Relaxed point defects in Nb3AlC2 (P63/mmc)

Each is one defect in a periodic cell, named by the atoms that it adds and removes. Nearby atoms may have rearranged, and its site needn't be the most stable one. Unless it was free, the lattice is the bulk crystal's, which may come from another functional.

P in place of one Nb atom (Al18C36Nb53P), relaxed in r2SCAN:
108
Lattice="-4.6688 -8.0865 0 -9.3375 0 0 0 0 -19.2218" pbc="T T T"
Nb -9.339 -5.392 -19.217
Nb -6.243 -5.413 -19.22
Nb -7.783 -2.697 -19.204
Nb -4.683 -2.683 -19.201
Nb -1.558 -2.696 -19.217
Nb -6.221 -0.019 -19.201
Nb -0.028 -0.005 -19.22
C -9.338 -7.19 -17.894
C -6.269 -7.214 -17.934
C -10.888 -4.489 -17.913
C -7.769 -4.503 -17.884
C -9.341 -1.781 -17.884
C -6.225 -1.797 -17.876
C -3.115 -1.797 -17.894
C -12.52 -7.125 -17.83
C -4.649 -4.585 -17.83
Nb -10.867 -6.276 -16.657
Nb -7.767 -6.309 -16.689
P -4.199 -6.018 -16.664
Nb -9.337 -3.594 -16.667
Nb -3.088 -3.577 -16.657
Nb -4.668 -0.898 -16.657
Nb -1.566 -0.877 -16.689
Nb -6.243 -3.573 -16.643
Nb -7.772 -0.925 -16.643
Al -4.687 -8.012 -14.46
Al -6.17 -5.444 -14.46
Al -10.91 -8.078 -14.426
Al -7.728 -8.056 -14.437
Al -9.317 -5.386 -14.414
Al -3.125 -5.398 -14.387
Al -10.879 -2.68 -14.414
Al -7.798 -2.705 -14.408
Al -4.669 -2.714 -14.426
Nb -10.889 -6.291 -12.165
Nb -7.783 -6.292 -12.165
Nb -4.667 -6.288 -12.189
Nb -9.338 -3.594 -12.171
Nb -6.226 -3.595 -12.173
Nb -3.111 -3.589 -12.165
Nb -7.782 -0.899 -12.173
Nb -4.664 -0.896 -12.186
Nb -1.559 -0.899 -12.165
C -12.448 -7.19 -10.939
C -9.336 -7.189 -10.938
C -6.226 -7.189 -10.939
C -10.895 -4.493 -10.933
C -7.781 -4.493 -10.937
C -4.669 -4.49 -10.939
C -9.337 -1.796 -10.937
C -6.226 -1.797 -10.948
C -3.113 -1.795 -10.938
Nb -4.669 -8.085 -9.617
Nb -9.338 -5.392 -9.612
Nb -6.224 -5.392 -9.617
Nb -3.114 -5.392 -9.615
Nb -7.781 -2.696 -9.616
Nb -4.669 -2.695 -9.614
Nb -1.557 -2.695 -9.612
Nb -6.225 -0.001 -9.614
Nb -3.114 -0.001 -9.61
C -10.895 -6.291 -8.286
C -7.782 -6.291 -8.285
C -4.67 -6.29 -8.285
C -9.339 -3.595 -8.285
C -6.225 -3.595 -8.288
C -3.114 -3.595 -8.286
C -7.783 -0.898 -8.288
C -4.67 -0.899 -8.287
C -1.557 -0.898 -8.285
Nb -12.45 -7.19 -7.048
Nb -9.34 -7.189 -7.047
Nb -6.227 -7.189 -7.047
Nb -10.895 -4.493 -7.044
Nb -7.783 -4.493 -7.047
Nb -4.67 -4.492 -7.048
Nb -9.338 -1.798 -7.047
Nb -6.228 -1.799 -7.048
Nb -3.115 -1.799 -7.047
Al -9.337 -5.395 -4.802
Al -6.228 -5.387 -4.802
Al -3.118 -5.394 -4.799
Al -7.788 -2.699 -4.801
Al -4.678 -2.695 -4.802
Al -1.559 -2.693 -4.802
Al -9.335 -0.005 -4.802
Al -6.229 -0.008 -4.802
Al -3.122 -0.005 -4.805
Nb -12.458 -7.193 -2.553
Nb -9.348 -7.196 -2.554
Nb -6.231 -7.191 -2.57
Nb -10.898 -4.495 -2.56
Nb -4.678 -4.497 -2.553
Nb -3.124 -1.802 -2.555
Nb -7.778 -4.5 -2.546
Nb -9.342 -1.791 -2.546
Nb -6.232 -1.801 -2.55
C -10.894 -6.3 -1.323
C -7.79 -6.3 -1.331
C -4.676 -6.294 -1.327
C -9.338 -3.595 -1.319
C -6.229 -3.595 -1.313
C -3.122 -3.589 -1.324
C -7.784 -0.901 -1.313
C -4.699 -0.916 -1.327
C -1.57 -0.901 -1.331
Nb -12.433 -5.381 -0.062
Nb -3.144 -0.018 -0.023

P in place of one Al atom (Al17C36Nb54P), relaxed in r2SCAN:
108
Lattice="-4.6688 -8.0865 0 -9.3375 0 0 0 0 -19.2218" pbc="T T T"
Nb -6.221 -5.393 -19.198
Nb -3.116 -5.393 -19.198
Nb -7.781 -2.691 -19.198
Nb -1.557 -2.691 -19.198
Nb -6.229 -0.003 -19.198
Nb -3.109 -0.003 -19.198
Nb 0 0 -19.195
C -12.454 -7.19 -17.864
C -9.338 -7.191 -17.893
C -6.221 -7.19 -17.864
C -10.896 -4.491 -17.893
C -7.779 -4.491 -17.893
C -4.669 -4.502 -17.876
C -9.338 -1.793 -17.864
C -6.234 -1.792 -17.876
C -3.104 -1.792 -17.876
Nb -10.882 -6.283 -16.647
Nb -7.793 -6.283 -16.647
Nb -4.669 -6.333 -16.565
Nb -9.338 -3.608 -16.647
Nb -6.22 -3.591 -16.648
Nb -3.118 -3.591 -16.648
Nb -7.819 -0.877 -16.565
Nb -4.669 -0.905 -16.648
Nb -1.519 -0.877 -16.565
Al -10.804 -8.048 -14.416
Al -7.871 -8.048 -14.416
Al -9.338 -5.391 -14.416
Al -12.371 -5.333 -14.416
Al -6.304 -5.333 -14.416
Al -10.905 -2.793 -14.416
Al -7.77 -2.793 -14.416
Al -4.669 -2.696 -14.416
P 0 0 -14.416
Nb -4.669 -6.333 -12.268
Nb -7.819 -0.877 -12.268
Nb -1.519 -0.877 -12.268
Nb -10.882 -6.283 -12.186
Nb -7.793 -6.283 -12.186
Nb -9.338 -3.608 -12.186
Nb -6.22 -3.591 -12.184
Nb -3.118 -3.591 -12.184
Nb -4.669 -0.905 -12.184
C -12.454 -7.19 -10.969
C -6.221 -7.19 -10.969
C -4.669 -4.502 -10.956
C -9.338 -1.793 -10.969
C -6.234 -1.792 -10.956
C -3.104 -1.792 -10.956
C -9.338 -7.191 -10.94
C -10.896 -4.491 -10.94
C -7.779 -4.491 -10.94
Nb -9.338 -5.391 -9.61
Nb -6.221 -5.393 -9.634
Nb -3.116 -5.393 -9.634
Nb -7.781 -2.691 -9.634
Nb -4.669 -2.696 -9.594
Nb -1.557 -2.691 -9.634
Nb -6.229 -0.003 -9.634
Nb -3.109 -0.003 -9.634
Nb 0 0 -9.637
C -10.895 -6.29 -8.303
C -7.78 -6.29 -8.303
C -4.669 -6.294 -8.31
C -9.338 -3.592 -8.303
C -6.226 -3.595 -8.308
C -3.112 -3.595 -8.308
C -7.785 -0.896 -8.31
C -4.669 -0.897 -8.308
C -1.553 -0.896 -8.31
Nb -12.45 -7.188 -7.064
Nb -9.338 -7.192 -7.058
Nb -6.225 -7.188 -7.064
Nb -10.897 -4.491 -7.058
Nb -7.778 -4.491 -7.058
Nb -4.669 -4.494 -7.059
Nb -9.338 -1.797 -7.064
Nb -6.226 -1.796 -7.059
Nb -3.111 -1.796 -7.059
Al -9.338 -5.391 -4.805
Al -6.222 -5.394 -4.805
Al -3.115 -5.394 -4.805
Al -7.783 -2.691 -4.805
Al -4.669 -2.696 -4.805
Al -1.555 -2.691 -4.805
Al -6.229 -0.001 -4.805
Al -3.108 -0.001 -4.805
Al 0 0 -4.805
Nb -9.338 -7.192 -2.553
Nb -10.897 -4.491 -2.553
Nb -7.778 -4.491 -2.553
Nb -4.669 -4.494 -2.551
Nb -6.226 -1.796 -2.551
Nb -3.111 -1.796 -2.551
Nb -12.45 -7.188 -2.547
Nb -6.225 -7.188 -2.547
Nb -9.338 -1.797 -2.547
C -10.895 -6.29 -1.308
C -7.78 -6.29 -1.308
C -4.669 -6.294 -1.301
C -9.338 -3.592 -1.308
C -6.226 -3.595 -1.303
C -3.112 -3.595 -1.303
C -7.785 -0.896 -1.301
C -4.669 -0.897 -1.303
C -1.553 -0.896 -1.301
Nb -9.338 -5.391 -0.001
Nb -4.669 -2.696 -0.017

P in place of one C atom (Al18C35Nb54P), relaxed in r2SCAN:
108
Lattice="-4.6688 -8.0865 0 -9.3375 0 0 0 0 -19.2218" pbc="T T T"
Nb -10.895 -8.086 -19.214
Nb -7.78 -8.086 -19.214
Nb -9.338 -5.39 -19.214
Nb -10.893 -2.696 -19.214
Nb -7.782 -2.696 -19.214
Nb -4.669 -2.697 -19.214
C -12.451 -7.188 -17.897
C -9.338 -7.188 -17.894
C -6.224 -7.188 -17.897
C -10.895 -4.493 -17.896
C -7.78 -4.493 -17.896
C -4.669 -4.493 -17.897
C -9.338 -1.795 -17.896
C -6.225 -1.797 -17.894
C -3.112 -1.797 -17.894
Nb -10.894 -6.29 -16.655
Nb -7.781 -6.29 -16.655
Nb -4.669 -6.29 -16.658
Nb -9.338 -3.594 -16.655
Nb -6.225 -3.594 -16.655
Nb -3.113 -3.594 -16.655
Nb -7.781 -0.898 -16.655
Nb -4.669 -0.899 -16.656
Nb -1.556 -0.898 -16.655
Al -4.669 -8.085 -14.427
Al -9.338 -5.393 -14.432
Al -6.224 -5.392 -14.427
Al -3.114 -5.392 -14.427
Al -7.779 -2.694 -14.432
Al -4.669 -2.686 -14.427
Al -1.558 -2.694 -14.432
Al -6.217 -0.005 -14.427
Al -3.121 -0.005 -14.427
Nb -10.89 -6.296 -12.2
Nb -7.785 -6.296 -12.2
Nb -4.669 -6.29 -12.198
Nb -9.338 -3.594 -12.197
Nb -6.221 -3.588 -12.2
Nb -3.116 -3.588 -12.2
Nb -7.774 -0.898 -12.2
Nb -4.669 -0.899 -12.18
Nb -1.564 -0.898 -12.2
C -12.44 -7.194 -10.965
C -6.235 -7.194 -10.965
C -10.875 -4.481 -10.968
C -7.8 -4.481 -10.968
C -4.669 -4.481 -10.965
C -9.338 -1.819 -10.968
C -9.338 -7.188 -10.943
C -6.225 -1.797 -10.943
C -3.113 -1.797 -10.943
Nb -12.387 -5.355 -9.715
Nb -6.288 -5.355 -9.715
Nb -9.338 -0.073 -9.715
Nb -9.338 -5.395 -9.614
Nb -7.778 -2.693 -9.614
Nb -4.669 -2.695 -9.616
Nb -1.56 -2.693 -9.614
Nb -6.225 0 -9.616
Nb -3.113 0 -9.616
C -10.888 -6.283 -8.3
C -7.787 -6.283 -8.3
C -9.338 -3.594 -8.293
C -6.233 -3.592 -8.3
C -3.104 -3.592 -8.3
C -7.784 -0.907 -8.3
C -4.669 -0.899 -8.297
C -1.554 -0.907 -8.3
P -4.669 -6.29 -8.186
Nb -10.888 -4.489 -7.053
Nb -7.787 -4.489 -7.053
Nb -9.338 -1.804 -7.053
Nb -9.338 -7.195 -7.041
Nb -6.219 -1.793 -7.041
Nb -3.119 -1.793 -7.041
Nb -12.317 -7.265 -6.931
Nb -6.358 -7.265 -6.931
Nb -4.669 -4.339 -6.931
Al -12.413 -5.37 -4.782
Al -9.338 -5.398 -4.796
Al -6.262 -5.37 -4.782
Al -7.775 -2.692 -4.796
Al -1.562 -2.692 -4.796
Al -4.669 -2.629 -4.76
Al -9.338 -0.042 -4.782
Al -6.167 -0.033 -4.76
Al -3.17 -0.033 -4.76
Nb -12.447 -7.19 -2.567
Nb -6.228 -7.19 -2.567
Nb -4.669 -4.489 -2.567
Nb -9.338 -7.186 -2.542
Nb -10.89 -4.49 -2.55
Nb -7.785 -4.49 -2.55
Nb -9.338 -1.802 -2.55
Nb -6.227 -1.798 -2.542
Nb -3.111 -1.798 -2.542
C -10.897 -6.289 -1.314
C -7.778 -6.289 -1.314
C -4.669 -6.29 -1.326
C -9.338 -3.594 -1.306
C -6.224 -3.597 -1.314
C -3.114 -3.597 -1.314
C -7.783 -0.896 -1.314
C -4.669 -0.899 -1.308
C -1.554 -0.896 -1.314
Nb -4.669 -8.085 0.001
Nb -6.224 -5.392 0.001
Nb -3.114 -5.392 0.001
